Relaxed surfaces of Ti4NO4 (I4/m)

Miller indices refer to the conventional cell with roughly a = 6.6 Å, c = 4.2 Å. A slab's termination, or an adsorbate's site, needn't be the most stable one. Unless it was free, the lattice is the bulk crystal's, which may come from another functional.

A (001) slab (5 N, 20 O and 20 Ti atoms), relaxed in r2SCAN:
45
Lattice="6.6627 0 0 0 6.6627 0 0 0 22.8999" pbc="T T F"
N 0 0 7.232
O 3.978 1.17 7.289
O 1.17 2.685 7.289
O 5.493 3.978 7.289
O 2.685 5.493 7.289
Ti 1.878 0.749 7.474
Ti 5.914 1.878 7.474
Ti 0.749 4.784 7.474
Ti 4.784 5.914 7.474
Ti 4.001 1.498 9.336
Ti 1.498 2.661 9.336
Ti 5.164 4.001 9.336
Ti 2.661 5.164 9.336
O 2.072 0.637 9.428
O 6.025 2.072 9.428
N 3.331 3.331 9.374
O 0.637 4.59 9.428
O 4.59 6.025 9.428
N 0 0 11.45
Ti 1.84 0.713 11.45
O 3.978 1.201 11.45
Ti 5.949 1.84 11.45
O 1.201 2.684 11.45
O 5.462 3.978 11.45
Ti 0.713 4.823 11.45
O 2.684 5.462 11.45
Ti 4.823 5.949 11.45
O 2.072 0.637 13.472
O 6.025 2.072 13.472
N 3.331 3.331 13.526
O 0.637 4.59 13.472
O 4.59 6.025 13.472
Ti 4.001 1.498 13.564
Ti 1.498 2.661 13.564
Ti 5.164 4.001 13.564
Ti 2.661 5.164 13.564
Ti 1.878 0.749 15.426
Ti 5.914 1.878 15.426
Ti 0.749 4.784 15.426
Ti 4.784 5.914 15.426
O 3.978 1.17 15.611
O 1.17 2.685 15.611
O 5.493 3.978 15.611
O 2.685 5.493 15.611
N 0 0 15.668

A (130) slab (5 N, 20 O and 20 Ti atoms), relaxed in r2SCAN:
45
Lattice="4.0999 0 0 2.05 10.5346 0 0 0 23.4177" pbc="T T F"
O 4.1 2.1 7.24
O 2.05 0.138 7.435
O 2.05 4.229 7.404
N 2.05 8.482 7.417
O 4.1 6.121 7.507
Ti 2.05 6.612 7.54
Ti 2.05 10.339 7.603
Ti 2.05 2.161 7.701
Ti 4.1 4.069 7.705
Ti 2.05 8.313 9.426
Ti 2.05 0.118 9.517
O 2.05 6.187 9.529
N 2.05 2.06 9.623
Ti 2.05 4.044 9.562
O 4.1 4.286 9.646
O 2.05 10.413 9.632
Ti 4.1 6.415 9.688
O 4.1 8.5 9.707
Ti 2.05 2.019 11.584
O 4.1 10.465 11.629
O 2.05 4.106 11.716
Ti 4.1 4.401 11.678
N 4.1 6.321 11.709
Ti 4.1 8.241 11.739
O 2.05 8.535 11.701
Ti 4.1 0.088 11.833
O 4.1 2.176 11.789
O 4.1 4.141 13.711
Ti 4.1 6.226 13.73
N 4.1 0.047 13.795
O 2.05 2.228 13.785
O 4.1 8.355 13.772
Ti 4.1 1.988 13.901
O 2.05 6.454 13.888
Ti 2.05 8.597 13.855
Ti 2.05 4.328 13.992
Ti 4.1 8.573 15.712
Ti 2.05 10.481 15.717
Ti 2.05 2.303 15.815
Ti 2.05 6.03 15.877
O 4.1 6.521 15.91
O 4.1 1.969 15.983
N 2.05 4.16 16.001
O 2.05 8.413 16.014
O 2.05 0.007 16.178

A (101) slab (3 N, 12 O and 12 Ti atoms), relaxed in r2SCAN:
27
Lattice="5.1379 0 0 0.8179 5.0724 0 0 0 24.5071" pbc="T T F"
O 3.566 4.521 7.428
Ti 5.194 3.539 7.976
O 1.762 2.378 8.102
Ti 3.352 1.002 8.459
N 5.099 0.041 8.715
Ti 2.465 4.073 9.038
O 4.216 2.786 9.447
Ti 0.757 1.535 9.712
O 2.544 0.55 10.217
O 1.789 3.129 10.842
Ti 3.599 2.148 11.243
O 5.251 0.945 11.629
Ti 2.688 4.702 11.894
N 4.32 3.679 12.254
Ti 0.815 2.656 12.613
O 2.571 1.341 12.879
Ti 4.224 0.138 13.264
O 1.713 4.23 13.665
O 5.278 1.736 14.29
Ti 1.927 0.751 14.795
O 4.424 4.573 15.06
Ti 1.037 3.285 15.469
N 2.723 2.245 15.792
Ti 4.47 1.284 16.049
O 1.741 4.981 16.405
Ti 3.446 3.819 16.531
O 5.074 2.837 17.079

A (321) slab (7 N, 28 O and 28 Ti atoms), relaxed in r2SCAN:
63
Lattice="5.1379 0 0 1.0483 10.5133 0 0 0 27.7205" pbc="T T F"
Ti 0.522 1.548 7.636
Ti 4.39 10.415 7.927
O 5.242 3.336 8.011
O 2.42 1.505 8.215
N 5.074 0.099 8.763
Ti 4.307 4.531 9.227
O 3.641 9.153 9.211
Ti 1.654 3.047 9.455
O 1.029 7.733 9.677
O 3.715 6.275 9.766
Ti 1.593 0.346 9.862
O 0.867 4.775 10.174
Ti 5.402 9.434 10.202
N 3.43 3.344 10.479
Ti 2.731 7.681 10.568
O 0.943 1.956 10.996
Ti 5.415 6.465 11.053
O 3.358 0.448 11.208
O 1.98 9.654 11.429
Ti 5.06 3.638 11.594
O 4.4 8.211 11.715
Ti 2.765 2.267 11.961
N 1.92 6.714 12.101
Ti 5.05 0.669 12.428
O 4.476 5.288 12.602
Ti 3.704 9.83 12.813
O 1.711 3.798 12.922
O 4.414 2.473 13.214
Ti 3.52 6.997 13.184
O 1.718 1.032 13.452
Ti 1.15 5.669 13.581
N 5.368 10.083 13.86
Ti 3.401 3.983 14.14
O 2.833 8.62 14.268
Ti 1.03 2.655 14.537
O 5.275 7.179 14.506
O 2.84 5.854 14.799
Ti 1.895 10.336 14.907
O 5.212 4.364 15.119
Ti 4.639 8.983 15.293
N 2.63 2.937 15.62
Ti 1.785 7.385 15.759
O 0.151 1.441 16.005
Ti 4.628 6.014 16.127
O 3.619 10.512 16.292
O 1.193 9.203 16.512
Ti 4.273 3.186 16.668
O 3.608 7.696 16.725
Ti 1.819 1.971 17.153
N 1.121 6.307 17.242
Ti 4.286 0.218 17.519
O 3.684 4.877 17.547
Ti 2.958 9.306 17.859
O 3.521 1.919 18.043
O 0.836 3.377 17.954
Ti 2.897 6.605 18.265
O 0.909 0.498 18.509
Ti 5.381 5.121 18.493
N 4.614 9.553 18.958
O 2.131 8.146 19.505
O 4.446 6.316 19.71
Ti 1.208 9.75 19.794
Ti 4.028 8.104 20.084

A (312) slab (7 N, 28 O and 28 Ti atoms), relaxed in r2SCAN:
63
Lattice="5.1379 0 0 1.8663 12.0547 0 0 0 25.6385" pbc="T T F"
Ti 2.529 4.984 7.551
Ti 4.911 6.52 7.846
O 4.207 1.746 7.924
O 1.774 3.294 8.207
N 4.264 4.795 8.378
O 1.665 6.333 8.521
Ti 3.501 0.263 8.993
Ti 0.67 1.733 9.042
O 4.443 7.816 9.041
Ti 3.568 3.142 9.231
Ti 0.783 4.638 9.51
O 1.812 9.144 9.495
O 4.479 10.618 9.696
N 0.012 0.041 9.87
O 2.581 1.482 10.162
Ti 6.196 7.43 10.174
Ti 3.505 8.786 10.384
O 5.243 2.945 10.534
Ti 6.235 10.457 10.704
O 2.532 4.233 10.77
Ti 3.488 11.863 10.96
O 5.269 5.738 11.134
N 2.701 7.214 11.275
O 5.22 8.696 11.592
Ti 1.864 2.506 11.736
O 2.809 10.137 11.916
Ti 4.225 3.957 11.972
Ti 1.948 5.647 12.166
O 5.247 11.443 12.252
Ti 4.303 7.007 12.384
O 0.954 0.84 12.636
N 3.502 2.345 12.819
O 0.913 3.849 13.002
Ti 4.567 9.737 13.254
O 3.624 5.302 13.386
Ti 1.784 11.098 13.472
Ti 2.78 0.733 13.667
O 6.062 6.608 13.722
Ti 5.14 2.184 13.903
O 3.651 8.048 14.047
N 6.169 9.531 14.363
O 3.602 11.007 14.504
Ti 5.382 4.882 14.678
O 4.472 0.457 14.868
Ti 2.635 6.288 14.934
O 1.762 1.745 15.105
Ti 5.366 7.958 15.254
O 4.423 3.208 15.477
Ti 2.674 9.314 15.464
N 1.854 4.649 15.768
O 4.392 6.126 15.943
Ti 1.084 0.052 16.129
O 1.921 7.601 16.143
Ti 3.437 1.548 16.407
Ti 1.196 2.957 16.596
Ti 3.504 4.427 16.646
O 4.428 8.929 16.597
O 2.067 10.412 17.117
N 4.606 11.949 17.26
O 5.231 1.396 17.431
O 2.797 2.944 17.715
Ti 3.959 10.225 17.793
Ti 6.341 11.76 18.087

A (112) slab (6 N, 24 O and 24 Ti atoms), relaxed in r2SCAN:
54
Lattice="5.1379 0 0 0 9.4225 0 0 0 26.3098" pbc="T T F"
O 2.856 8.462 7.419
Ti 3.587 0.81 7.955
O 4.284 2.648 8.07
Ti 4.444 7.737 8.306
N 0.127 0.064 8.432
O 0.969 6.662 8.849
Ti 0.761 1.899 8.889
Ti 1.729 8.582 9.133
O 1.797 3.666 9.217
O 2.66 1.013 9.601
Ti 2.474 5.484 9.68
O 3.421 7.511 9.933
Ti 3.598 2.944 9.954
N 4.245 4.739 10.271
Ti 5.068 6.457 10.652
O 0.13 1.924 10.777
Ti 0.789 3.909 11.006
O 0.954 8.374 11.119
Ti 1.865 0.813 11.444
O 1.706 5.754 11.498
O 2.545 2.769 11.802
Ti 2.779 7.638 11.85
N 3.502 0.009 12.211
Ti 4.25 1.786 12.546
O 4.429 6.659 12.65
Ti 5.132 8.61 12.914
O 0.153 3.691 13
O 0.896 1.02 13.309
Ti 1.054 5.524 13.396
O 1.757 7.474 13.66
Ti 1.937 2.926 13.763
N 2.684 4.703 14.099
O 3.641 1.943 14.508
Ti 3.407 6.496 14.459
O 4.48 8.38 14.811
Ti 4.321 3.898 14.866
O 0.095 5.76 15.191
Ti 0.259 0.802 15.304
O 0.918 2.787 15.533
Ti 1.118 7.677 15.658
N 1.942 9.395 16.038
Ti 2.589 1.767 16.356
O 2.765 6.622 16.377
Ti 3.713 8.65 16.63
O 3.527 3.698 16.709
O 4.39 1.045 17.092
Ti 4.457 5.552 17.177
Ti 0.287 2.812 17.42
O 0.079 7.472 17.461
N 0.921 4.647 17.877
Ti 1.742 6.397 18.004
O 1.903 2.063 18.24
Ti 2.599 3.901 18.355
O 3.33 5.671 18.891

A (132) slab (7 N, 28 O and 28 Ti atoms), relaxed in r2SCAN:
63
Lattice="5.1379 0 0 -1.8663 12.0547 0 0 0 26.5396" pbc="T T F"
O 3.248 5.066 7.382
Ti 1.859 6.216 7.857
O 2.875 7.516 8.73
O 2.421 0.173 8.871
O 4.268 2.449 8.942
Ti 2.69 3.908 8.87
N 0.932 4.929 8.892
Ti -0.848 6 8.961
Ti 0.809 1.266 9.135
Ti 0.154 3.717 10.198
Ti 3.514 1.084 10.301
O 1.8 2.438 10.296
Ti -0.06 11.04 10.308
N -1.808 12.029 10.273
O -0.216 7.313 10.378
O 1.495 9.613 10.416
O 3.529 4.76 10.473
Ti 3.126 8.365 10.475
O -0.961 9.581 11.696
Ti 2.54 10.879 11.653
O 4.203 2.474 11.781
Ti 4.074 6.138 11.822
N 2.421 7.196 11.832
Ti 0.772 8.289 11.827
Ti 2.394 3.53 11.89
O 0.715 4.777 11.913
O 0.735 11.963 11.851
Ti 3.261 1.254 13.202
O 3.385 4.751 13.248
O 1.504 9.677 13.207
N 1.636 2.345 13.27
Ti 0.011 3.436 13.338
Ti 1.725 6.019 13.259
O -0.098 7.067 13.333
Ti -0.32 10.725 13.281
O 3.158 11.994 13.292
Ti 0.877 1.16 14.65
O 0.69 11.967 14.626
O 0.671 4.781 14.689
Ti 0.634 8.456 14.712
N -1.016 9.549 14.708
Ti 2.469 10.606 14.718
O 4.207 2.216 14.758
O 2.366 7.164 14.844
Ti 4.003 5.866 14.886
O -0.09 7.132 16.124
Ti 3.418 8.38 16.065
O 3.014 11.985 16.067
O 1.472 2.252 16.244
Ti -0.243 3.606 16.239
Ti 1.465 5.705 16.231
O 1.622 9.431 16.161
Ti 3.117 0.972 16.342
N 3.214 4.715 16.267
Ti 2.463 3.423 17.404
O 4.141 2.24 17.598
Ti 2.254 10.744 17.579
N 0.473 11.816 17.648
Ti 0.582 0.782 17.669
O 0.851 4.517 17.669
O 3.668 9.229 17.809
Ti -0.453 10.528 18.682
O 3.296 11.679 19.157
